Relaxed structures from a DFT study of these cases:
- an inhibitor layer of butylphosphonic acid (bound by BuPO3H2 → PC4H10O3* + ½ H2) on bare Mo(110)
- a full inhibitor layer of butylphosphonic acid (bound by BuPO3H2 → PC4H10O3* + ½ H2) on bare Mo(110)

They can include metastable forms and reference structures, such as a clean host or a free molecule. Learned potentials proposed many of the starting structures, and made any amorphous part.

A slab (C32H80Mo88O24P8), relaxed in r2SCAN+rVV10 with the first 44 atoms held:
232
Lattice="12.9631 0 0 -6.1003 11.8623 0 0 0 27.5" pbc="T T F"
Mo 6.482 0 6
Mo 9.15 0.539 6
Mo 11.819 1.078 6
Mo 1.525 1.618 6
Mo 4.194 2.157 6
Mo 6.863 2.696 6
Mo 9.532 3.235 6
Mo -0.762 3.774 6
Mo 1.906 4.314 6
Mo 4.575 4.853 6
Mo 7.244 5.392 6
Mo -3.05 5.931 6
Mo -0.381 6.47 6
Mo 2.288 7.01 6
Mo 4.957 7.549 6
Mo 7.625 8.088 6
Mo -2.669 8.627 6
Mo 0 9.166 6
Mo 2.669 9.706 6
Mo 5.338 10.245 6
Mo -4.957 10.784 6
Mo -2.288 11.323 6
Mo 0 0 8.223
Mo 2.669 0.539 8.223
Mo 5.338 1.078 8.223
Mo 8.007 1.618 8.223
Mo 10.676 2.157 8.223
Mo 0.381 2.696 8.223
Mo 3.05 3.235 8.223
Mo 5.719 3.774 8.223
Mo 8.388 4.314 8.223
Mo -1.906 4.853 8.223
Mo 0.763 5.392 8.223
Mo 3.431 5.931 8.223
Mo 6.1 6.47 8.223
Mo 8.769 7.01 8.223
Mo -1.525 7.549 8.223
Mo 1.144 8.088 8.223
Mo 3.813 8.627 8.223
Mo 6.482 9.166 8.223
Mo -3.813 9.706 8.223
Mo -1.144 10.245 8.223
Mo 1.525 10.784 8.223
Mo 4.194 11.323 8.223
Mo -0.758 3.766 10.449
Mo 4.568 4.863 10.425
Mo 7.24 5.377 10.437
Mo 2.288 7.01 10.436
Mo 4.952 7.552 10.447
Mo 7.629 8.094 10.428
Mo -2.663 8.62 10.438
Mo 5.346 10.25 10.449
Mo 6.491 0.008 10.489
Mo 9.155 0.53 10.498
Mo 11.815 1.082 10.465
Mo 1.527 1.61 10.459
Mo 4.199 2.15 10.455
Mo 6.878 2.697 10.486
Mo 9.525 3.228 10.482
Mo 1.896 4.313 10.465
Mo 9.916 5.913 10.458
Mo -0.39 6.475 10.451
Mo -0.001 9.168 10.477
Mo 2.669 9.72 10.468
Mo -4.959 10.793 10.451
Mo -2.287 11.332 10.453
Mo 5.726 3.821 12.52
Mo 8.783 6.98 12.479
Mo 2.731 0.602 12.604
Mo 0.421 2.657 12.637
Mo 2.993 3.29 12.582
Mo -1.904 4.881 12.576
Mo 0.734 5.435 12.605
Mo 3.487 5.914 12.584
Mo 6.027 6.459 12.577
Mo 1.154 8.093 12.567
Mo 3.807 8.608 12.602
Mo 6.555 9.107 12.561
Mo -3.867 9.713 12.591
Mo -1.136 10.284 12.559
Mo 4.264 11.288 12.635
Mo 6.877 11.803 12.649
Mo 5.26 1.119 12.654
Mo 8.062 1.584 12.656
Mo 10.731 2.192 12.665
Mo 8.362 4.309 12.739
Mo -1.584 7.552 12.729
Mo 1.471 10.795 12.753
O 5.508 2.61 14.412
O 6.417 7.837 14.422
O -1.365 8.954 14.409
O 3.283 4.814 14.517
O 8.47 5.86 14.47
O 8.025 2.925 14.576
O -1.99 6.121 14.582
O 1.141 9.095 14.593
O 7.922 0.006 14.655
O -3.849 9.963 14.71
O 0.539 2.455 14.823
O 0.851 5.449 14.828
O 4.271 11.298 14.796
O 10.948 2.415 14.858
O 3.993 8.415 14.85
O -5.915 11.518 14.886
H 1.838 1.365 15.083
O 2.461 0.585 15.151
H -0.495 11.304 15.195
P 6.683 3.014 15.315
H 6.998 5.132 15.285
H -3.566 8.476 15.343
P -0.183 9.223 15.347
P 9.664 6.253 15.37
P -4.546 11.133 15.399
P 2.229 5.358 15.488
H 3.034 7.444 15.455
P 5.382 8.27 15.471
P -0.731 2.682 15.643
H -0.204 4.77 15.582
H 5.569 10.404 15.597
P 3.027 11.688 15.585
H 9.877 1.797 15.753
O 6.51 4.489 15.854
O -3.515 7.686 15.957
O -0.412 10.67 15.953
O 2.604 6.754 16.069
O -0.73 4.141 16.192
O 5.813 9.615 16.151
O 9.372 1.165 16.363
H -0.468 7.168 16.392
H 6.691 1 16.49
H 9.52 4.223 16.539
H 5.08 6.179 16.531
H 2.446 9.594 16.531
H 1.858 3.373 16.749
C 6.581 2.038 16.804
C -0.188 8.154 16.782
H 11.934 0.7 16.877
H 4.42 2.125 16.895
C 9.681 5.257 16.861
C 5.456 7.15 16.857
C 2.818 10.532 16.945
C 2.247 4.366 16.987
H 6.527 7.023 17.047
H -4.534 9.518 17.024
C -0.709 1.708 17.144
H 0.855 8.058 17.098
C -4.352 10.593 17.116
H 3.31 4.24 17.216
H -2.253 5.292 17.22
H 3.849 10.337 17.259
H -3.269 10.696 17.269
H 0.343 1.643 17.437
H 7.446 2.273 17.428
C 5.273 2.214 17.577
H -2.117 8.626 17.636
H 7.697 5.441 17.717
H 0.471 5.167 17.913
H 3.708 7.868 17.905
H 0.96 11.105 17.882
H 10.408 2.477 17.951
H 5.234 3.219 18.014
C 8.733 5.643 17.998
C -1.075 8.563 17.958
C 4.75 7.626 18.125
H 5.098 0.176 18.196
C 1.516 4.991 18.176
H 8.813 6.716 18.204
C 2.011 10.999 18.152
H 6.783 11.029 18.17
C 11.42 2.268 18.297
H -0.787 9.559 18.31
C -5.103 11.072 18.345
H 1.955 5.97 18.396
H 8.458 0.126 18.468
H 5.223 8.547 18.484
H 1.246 0.244 18.591
H -1.121 3.223 18.626
C 5.154 1.16 18.674
H -1.192 6.562 18.721
H 4.351 5.641 18.836
H 3.031 1.433 18.984
H 9.032 3.784 19.022
H 1.818 9.03 18.996
H 10.985 0.329 19.107
C -0.951 7.561 19.1
H 1.222 3.109 19.174
C 4.802 6.565 19.216
H 6.069 1.157 19.276
C 9.077 4.852 19.256
H 7.957 9.144 19.28
C 2.137 10.028 19.321
C 1.577 4.116 19.422
H 5.848 6.328 19.429
H 0.096 7.51 19.423
C 11.347 1.299 19.471
H 10.121 5.052 19.528
C -4.746 10.18 19.532
C 3.947 1.363 19.574
H 3.194 9.927 19.596
H 2.622 3.999 19.729
H -3.659 10.192 19.669
H 12.355 1.121 19.857
H -2.896 7.87 20.003
H 4.036 2.287 20.151
H 7.151 4.81 20.25
H 3.83 0.538 20.281
H 9.411 1.876 20.265
H -0.294 4.771 20.302
H 3.046 7.218 20.308
C -1.842 7.879 20.29
H 0.266 10.549 20.284
C 8.173 5.143 20.443
C 4.1 6.994 20.496
C 1.326 10.456 20.534
C 10.448 1.784 20.6
C 0.759 4.673 20.579
H 8.138 6.214 20.665
H -1.619 8.868 20.699
H 6.442 10.559 20.721
C -5.434 10.58 20.828
H 1.114 5.664 20.873
H 4.556 7.897 20.91
H 1.662 11.429 20.905
H 10.764 2.766 20.963
H -1.708 7.149 21.092
H -5.152 11.594 21.126
H 8.523 4.629 21.341
H 4.145 6.216 21.261
H 10.464 1.093 21.445
H 1.415 9.738 21.352
H 0.814 4.024 21.456
H 7.799 9.907 21.644
